Trigonal Hg4SrBiAs from first principles

This crystal was derived from Li4SrAs2 (R-3m; itself a constructed crystal) by replacing Li by Hg, then making a 1 + 1 superlattice of As and Bi (0001) planes (on the ordered crystal's own axes).

How was it computed?
VASP relaxed the cell in r2SCAN, with PBE PAW potentials (As, Sr_sv, Hg, Bi_d), a 450 eV cutoff, Gaussian smearing of 0.1 eV. That geometry also served for the hybrid HSE06 (VASP). A copy was also relaxed with PBEsol (VASP) and the machine-learned potential PET-OMAD-S.

Computing times, on virtual CPUs of a shared Intel Xeon server
Method | k-points | One run
r2SCAN (VASP) | 8×8×8 | not given
r2SCAN (GPAW) | 8×8×8 | 9.8 min on 8 CPUs
PBEsol (VASP) | 8×8×8 | not given
MS-B86bl (VASP) | 8×8×8 | not given
LAK (VASP) | 8×8×8 | not given
HSE06 (VASP) | 8×8×8 | not given
PET-OMAD-S | n/a | under 1 s on 1 CPU
One run is the wall time to compute the 7-atom cell from scratch, at fixed geometry with those k-points, plus any analysis of its bands, orbitals and charges, which differs between methods. HSE06 (VASP) takes its exact exchange from every second k-point along each axis.

A machine-learned potential finds that this structure, once disturbed, distorts and gains at least 28 meV per atom. HSE06 tends to make a metal's bands too wide and its moments too large, so a GGA is often nearer to measurement. The density of states is a broadened average over interpolated bands, and can be 20% or more from the value at the Fermi level itself. The k-mesh alone can make changes of about 3% in the density of states, so its trend here is hardly resolved.

Where are the atoms?
The crystal is trigonal (R3m). Its primitive cell in POSCAR format:
Hg4SrBiAs
1.0
5.1599 0 0
-2.5799 4.4686 0
2.5799 -1.4895 8.4946
Hg Bi As Sr
4 1 1 1
Direct
0.132 0.868 0.6041
0.8571 0.1429 0.4286
0.3994 0.6006 0.8018
0.6123 0.3877 0.163
0.251 0.749 0.247
0.7442 0.2558 0.7673
0.004 0.996 0.9881

What does the calculation predict?
Property | Method and value
Formation energy (eV/atom) | r2SCAN gives −0.210, PBEsol gives −0.222, PET-OMAD-S gives −0.217
Volume per atom (Å³) | r2SCAN gives 27.98, PBEsol gives 26.71, PET-OMAD-S gives 26.46
Density of states within 0.4 eV of E_F (states/eV per atom) | r2SCAN gives 0.33, HSE06 gives 0.28, PBEsol gives 0.34

It has no band gap in r2SCAN. It has none in HSE06 either.

What is known of its stability?
At 0 K, PET-OMAD-S finds almost no stiffness against one strain.